Relaxed structures: Ca3Sb2S4Te2

One point defect at a time was put into Ca3Sb2S4Te2: Ca vacancy (site 1 of 2); Te-on-Ca antisite (site 2 of 2); H interstitial. The perfect cell has 33 atoms. Its lattice was held, and the atoms relaxed.

Ca3Sb2S4Te2 (C2/m), relaxed in r2SCAN+D3(BJ):
{"group": "C2/m", "cell": {"a": 7.059, "b": 4.075, "c": 20.097, "beta": 96.72}, "sites": [["Ca", "2a", 0, 0, 0], ["Ca", "4i", 0.2205, 0.5, 0.1615], ["S", "4i", 0.0803, 0, 0.2409], ["S", "4i", 0.1398, 0.5, 0.9192], ["Sb", "4i", 0.0568, 0.5, 0.6702], ["Te", "4i", 0.1939, 0, 0.5817]]}

Ca3Sb2S4Te2 (C2/m), relaxed in rVV10:
{"group": "C2/m", "cell": {"a": 7.155, "b": 4.131, "c": 20.199, "beta": 96.78}, "sites": [["Ca", "2a", 0, 0, 0], ["Ca", "4i", 0.2204, 0.5, 0.1614], ["S", "4i", 0.0801, 0, 0.2404], ["S", "4i", 0.1398, 0.5, 0.9193], ["Sb", "4i", 0.0563, 0.5, 0.6688], ["Te", "4i", 0.1929, 0, 0.5786]]}

A neutral Ca vacancy (site 1 of 2) in Ca3Sb2S4Te2 (C2/m), 33-atom cell, relaxed in r2SCAN+D3(BJ):
{"group": "C2/m", "cell": {"a": 7.059, "b": 12.226, "c": 20.097, "beta": 96.72}, "sites": [["Ca", "4g", 0, 0.3334, 0], ["Ca", "4i", 0.2288, 0.5, 0.153], ["Ca", "8j", 0.2123, 0.161, 0.1529], ["S", "4i", 0.0831, 0, 0.2449], ["S", "4i", 0.123, 0.5, 0.9154], ["S", "8j", 0.081, 0.3351, 0.2459], ["S", "8j", 0.1459, 0.1744, 0.9152], ["Sb", "4i", 0.054, 0.5, 0.6724], ["Sb", "8j", 0.0584, 0.1681, 0.6709], ["Te", "4i", 0.1936, 0, 0.5821], ["Te", "8j", 0.1942, 0.3336, 0.5818]]}

A neutral Ca vacancy (site 1 of 2) in Ca3Sb2S4Te2 (C2/m), 33-atom cell, relaxed in rVV10:
{"group": "C2/m", "cell": {"a": 7.155, "b": 12.394, "c": 20.199, "beta": 96.78}, "sites": [["Ca", "4g", 0, 0.3334, 0], ["Ca", "4i", 0.2295, 0.5, 0.1528], ["Ca", "8j", 0.2119, 0.1607, 0.1528], ["S", "4i", 0.0815, 0, 0.2435], ["S", "4i", 0.1221, 0.5, 0.9154], ["S", "8j", 0.0821, 0.334, 0.2446], ["S", "8j", 0.1464, 0.1749, 0.9154], ["Sb", "4i", 0.0533, 0.5, 0.6707], ["Sb", "8j", 0.0582, 0.1682, 0.6704], ["Te", "4i", 0.1922, 0, 0.5792], ["Te", "8j", 0.1929, 0.3336, 0.5789]]}

A neutral Te-on-Ca antisite (site 2 of 2) in Ca3Sb2S4Te2 (C2/m), 33-atom cell, relaxed in r2SCAN+D3(BJ):
33
Lattice="-6.1131 -3.5294 0 -6.1131 3.5294 0 2.0377 -1.1765 -19.9588" pbc="T T T"
Ca -6.319 -1.284 -19.858
Ca -2.218 -1.212 -19.947
Ca -4.206 2.233 -19.947
S -4.208 -2.449 -18.301
S -6.271 1.13 -18.3
S -2.199 1.094 -18.295
Ca -4.213 -0.067 -16.721
Ca -0.111 -0.069 -16.712
Ca -8.274 -0.043 -16.716
S -6.221 -1.227 -15.135
S -2.143 -1.209 -15.124
S -4.152 2.304 -15.123
Sb -4.143 -2.383 -13.372
Sb -6.187 1.148 -13.383
Sb -2.111 1.15 -13.392
Te -8.207 -0.02 -11.632
Te -4.147 -0.022 -11.613
Te -0.066 -0.032 -11.611
Te -9.806 -0.945 -8.452
Te -5.857 -1.036 -8.386
Te -1.797 -1.008 -8.386
Sb -7.895 -2.154 -6.709
Sb -3.784 -2.214 -6.709
Sb -5.892 1.315 -6.492
S -7.694 0.275 -5.128
S -5.971 -3.579 -4.661
S -4.057 0.165 -4.662
Te -10.149 -1.142 -3.3
Ca -2.074 -1.252 -3.143
Ca -6.206 -1.153 -3.144
S -4.206 -2.38 -1.587
S -2.135 1.094 -1.588
S -6.468 0.983 -1.408

A neutral Te-on-Ca antisite (site 2 of 2) in Ca3Sb2S4Te2 (C2/m), 33-atom cell, relaxed in rVV10:
33
Lattice="-6.1968 -3.5777 0 -6.1968 3.5777 0 2.0656 -1.1926 -20.0573" pbc="T T T"
Ca -6.389 -1.293 -19.952
Ca -2.234 -1.216 -20.041
Ca -4.247 2.269 -20.04
S -4.247 -2.473 -18.39
S -2.212 1.119 -18.387
S -6.34 1.157 -18.389
Ca -4.25 -0.056 -16.802
Ca -0.092 -0.059 -16.794
Ca -8.368 -0.032 -16.797
S -6.282 -1.231 -15.22
S -2.151 -1.214 -15.208
S -4.189 2.35 -15.207
Sb -4.181 -2.407 -13.408
Sb -6.256 1.171 -13.421
Sb -2.122 1.177 -13.422
Te -8.297 -0.008 -11.623
Te -4.183 -0.01 -11.605
Te -0.046 -0.023 -11.603
Te -10.012 -0.999 -8.556
Te -5.987 -1.067 -8.492
Te -1.862 -1.056 -8.492
Sb -3.898 -2.275 -6.765
Sb -8.061 -2.221 -6.765
Sb -6.031 1.3 -6.574
S -7.851 0.25 -5.133
S -6.075 -3.605 -4.7
S -4.104 0.136 -4.7
Te -10.296 -1.161 -3.317
Ca -2.088 -1.258 -3.159
Ca -6.275 -1.162 -3.159
S -4.25 -2.402 -1.587
S -2.148 1.116 -1.589
S -6.548 1.001 -1.41

A neutral H interstitial in Ca3Sb2S4Te2 (C2/m), 33-atom cell, relaxed in r2SCAN+D3(BJ):
34
Lattice="-6.1131 -3.5294 0 -6.1131 3.5294 0 2.0377 -1.1765 -19.9588" pbc="T T T"
Ca -6.115 -1.175 -19.902
Ca -2.04 -1.175 -19.879
Ca -4.077 2.354 -19.879
S -8.151 -2.35 -18.279
S -4.078 -2.351 -18.279
S -6.115 1.176 -18.279
Ca -6.114 -3.528 -16.69
Ca -8.151 0 -16.688
Ca -4.077 0 -16.69
S -6.111 -1.178 -15.108
S -2.038 -1.173 -15.11
S -4.079 2.351 -15.11
Sb -4.073 -2.354 -13.361
Sb -8.152 -2.349 -13.361
Sb -6.117 1.175 -13.361
Te -8.151 0 -11.586
Te -4.076 0 -11.602
Te -0.001 0 -11.602
Te -10.163 -1.169 -8.511
Te -6.125 -1.169 -8.51
Te -2.031 -1.202 -8.511
Sb -4.055 -2.365 -6.769
Sb -8.142 -2.34 -6.755
Sb -6.12 1.163 -6.755
H -8.139 -0.007 -5.528
S -4.078 0.004 -4.878
S -0.005 0 -4.878
S -8.155 0.002 -4.179
Ca -5.983 -1.251 -3.155
Ca -2.041 -1.019 -3.155
Ca -4.213 2.277 -3.155
S -4.07 -2.356 -1.518
S -8.153 -2.342 -1.517
S -6.124 1.173 -1.517

A neutral H interstitial in Ca3Sb2S4Te2 (C2/m), 33-atom cell, relaxed in rVV10:
34
Lattice="-6.1968 -3.5777 0 -6.1968 3.5777 0 2.0656 -1.1926 -20.0573" pbc="T T T"
Ca -6.198 -1.192 -20.003
Ca -2.066 -1.192 -19.978
Ca -4.132 2.386 -19.978
S -8.262 -2.383 -18.378
S -4.133 -2.384 -18.378
S -6.198 1.191 -18.378
Ca -6.198 -3.576 -16.778
Ca -8.262 0 -16.776
Ca -4.133 0 -16.778
S -6.194 -1.194 -15.2
S -2.066 -1.188 -15.202
S -4.135 2.384 -15.202
Sb -8.264 -2.379 -13.404
Sb -4.127 -2.387 -13.404
Sb -6.203 1.191 -13.404
Te -8.263 0 -11.578
Te -4.132 0 -11.604
Te -0.001 0 -11.604
Te -10.302 -1.179 -8.598
Te -6.218 -1.181 -8.597
Te -2.064 -1.221 -8.598
Sb -8.26 -2.384 -6.805
Sb -4.126 -2.388 -6.805
Sb -6.196 1.19 -6.805
H -8.249 -0.008 -5.573
S -4.133 0.002 -4.876
S -0.002 0.001 -4.876
S -8.266 0.002 -4.215
Ca -6.064 -1.269 -3.166
Ca -2.067 -1.036 -3.167
Ca -4.267 2.308 -3.167
S -8.263 -2.376 -1.527
S -4.123 -2.39 -1.528
S -6.206 1.188 -1.527
